Relaxed crystal structures

Sr2Sb2O3Se2 (C2), relaxed in r2SCAN:
{"group": "C2", "cell": {"a": 13.412, "b": 4.123, "c": 9.375, "beta": 129.66}, "sites": [["Sr", "4c", 0.4076, 0.5, 0.6248], ["Sb", "4c", 0.3437, 0.0548, 0.8881], ["O", "4c", 0.3303, -0.0052, 0.6687], ["O", "2a", 0, 0.8768, 0], ["Se", "4c", 0.1475, 0.4474, 0.7133]]}

Sr2As2O3Se2 (C2), relaxed in r2SCAN:
{"group": "C2", "cell": {"a": 13.048, "b": 4.239, "c": 9.103, "beta": 131.31}, "sites": [["Sr", "4c", 0.4178, 0.5, 0.6421], ["As", "4c", 0.3491, 0.0588, 0.8783], ["O", "4c", 0.3343, -0.008, 0.6738], ["O", "2a", 0, 0.8473, 0], ["Se", "4c", 0.16, 0.411, 0.7234]]}

Sr2As2O3Se2 (C2/c), relaxed in r2SCAN:
{"group": "I2/a", "cell": {"a": 18.128, "b": 4.42, "c": 12.933, "beta": 131.75}, "sites": [["Sr", "8f", 0.0744, 0.4601, 0.4137], ["As", "8f", 0.1885, 1.0196, 0.3461], ["O", "8f", 0.0879, 0.9485, 0.3353], ["O", "4e", 0.25, 0.2055, 0], ["Se", "8f", 0.1055, 0.3669, 0.1574]]}

Sr2As2O3Se2 (C2/c), relaxed in r2SCAN:
{"group": "C2/c", "cell": {"a": 12.912, "b": 4.385, "c": 18.366, "beta": 132.25}, "sites": [["Sr", "8f", 0.4196, 0.4919, 0.0771], ["As", "8f", 0.3461, 0.0372, 0.186], ["O", "8f", 0.3332, 0.9811, 0.0852], ["O", "4e", 0, 0.8192, 0.25], ["Se", "8f", 0.1544, 0.3808, 0.1066]]}

Sr2As2O3Se2 (Fdd2), relaxed in r2SCAN:
{"group": "Fdd2", "cell": {"a": 25.833, "b": 13.73, "c": 4.275}, "sites": [["Sr", "16b", 0.049, 0.8262, 0.46], ["As", "16b", 0.9554, 0.9321, 0.0163], ["O", "16b", 0.9994, 0.8364, 0.9529], ["O", "8a", 0, 0, 0.3038], ["Se", "16b", 0.8993, 0.844, 0.3605]]}

Sr2As2O2Se3 (C2/c), relaxed in r2SCAN:
{"group": "I2/a", "cell": {"a": 19.128, "b": 4.211, "c": 13.037, "beta": 125.62}, "sites": [["Sr", "8f", 0.0566, 0.5011, 0.4035], ["As", "8f", 0.1697, 0.0521, 0.3162], ["O", "8f", 0.0804, 0.999, 0.3223], ["Se", "4e", 0.25, 0.0557, 0], ["Se", "8f", 0.0982, 0.4157, 0.138]]}

Sr2As2O3Se2 (C2/c), relaxed in r2SCAN:
{"group": "I2/a", "cell": {"a": 17.76, "b": 4.252, "c": 13.932, "beta": 127.8}, "sites": [["Sr", "8f", 0.9712, 0.3169, 0.34], ["As", "8f", 0.1759, 0.8398, 0.5169], ["O", "8f", 0.0679, 0.8341, 0.3645], ["O", "4e", 0.25, 0.3935, 0], ["Se", "8f", 0.1299, 0.1833, 0.6109]]}

Sr4As4O5Se5 (C2), relaxed in r2SCAN:
{"group": "C2", "cell": {"a": 12.999, "b": 4.282, "c": 14.706, "beta": 94.53}, "sites": [["Sr", "4c", 0.9013, 0.4883, 0.8338], ["Sr", "4c", 0.0916, -0.008, 0.7026], ["As", "4c", 0.0886, 0.04, 0.9428], ["As", "4c", 0.8957, 0.4501, 0.5899], ["O", "4c", 0.9992, 0.9785, 0.848], ["O", "4c", 0.9895, 0.4985, 0.6825], ["O", "2a", 0, 0.3276, 0], ["Se", "4c", 0.1992, 0.3894, 0.8685], ["Se", "4c", 0.7889, 0.0887, 0.667], ["Se", "2b", 0, 0.0672, 0.5]]}

Sr3Ge4O5Se6 (Cm), relaxed in r2SCAN:
{"group": "Im", "cell": {"a": 8.273, "b": 21.43, "c": 5.006, "beta": 89.52}, "sites": [["Sr", "2a", 0.7125, 0, 0.143], ["Sr", "4b", 0.3554, 0.1785, 0.6188], ["Ge", "4b", 0.1105, 0.0755, 0.0238], ["Ge", "4b", 0.9303, 0.1398, 0.5326], ["O", "2a", 0.0173, 0, 0.0353], ["O", "4b", 0.9566, 0.1178, 0.1885], ["O", "4b", 0.1014, 0.1013, 0.6852], ["Se", "4b", 0.3722, 0.0889, 0.1335], ["Se", "4b", 0.686, 0.0961, 0.6447], ["Se", "4b", 0.9995, 0.2435, 0.5903]]}

Sr3Ge4O7Se4 (Cm), relaxed in r2SCAN:
{"group": "Im", "cell": {"a": 7.171, "b": 21.349, "c": 5.124, "beta": 90}, "sites": [["Sr", "2a", 0.715, 0, 0.23], ["Sr", "4b", 0.4225, 0.1709, 0.4568], ["Ge", "4b", 0.1115, 0.075, -0.1422], ["Ge", "4b", 0.9215, 0.1408, 0.3634], ["O", "2a", 0.0011, 0, -0.1007], ["O", "4b", 0.9453, 0.12, 0.0244], ["O", "4b", 0.0997, 0.0932, 0.5186], ["Se", "4b", 0.416, 0.0875, -0.0403], ["O", "4b", 0.7075, 0.1081, 0.4323], ["Se", "4b", 0.0119, 0.2419, 0.4364]]}

Sr2As2O3Se2 (C2), relaxed in r2SCAN:
{"group": "C2", "cell": {"a": 13.524, "b": 4.504, "c": 6.587, "beta": 93.88}, "sites": [["Sr", "4c", 0.8238, 0.46, 0.8345], ["As", "4c", 0.9389, 0.0391, 0.1875], ["O", "4c", 0.8422, 0.9497, 0.0057], ["O", "2a", 0, 0.3012, 0], ["Se", "4c", 0.8488, 0.3929, 0.3694]]}

Sr3Sn4O5Se6 (Cm), relaxed in r2SCAN:
{"group": "Im", "cell": {"a": 8.61, "b": 22.359, "c": 5.038, "beta": 90.23}, "sites": [["Sr", "2a", 0.7125, 0, 0.143], ["Sr", "4b", 0.3664, 0.1732, 0.6378], ["Sn", "4b", 0.1185, 0.0774, 0.0491], ["Sn", "4b", 0.9245, 0.1502, 0.5554], ["O", "2a", 0.0028, 0, 0.0662], ["O", "4b", 0.9545, 0.1308, 0.1713], ["O", "4b", 0.1174, 0.1061, 0.6734], ["Se", "4b", 0.3928, 0.0871, 0.1554], ["Se", "4b", 0.6854, 0.0928, 0.6465], ["Se", "4b", 1.0161, 0.2543, 0.623]]}
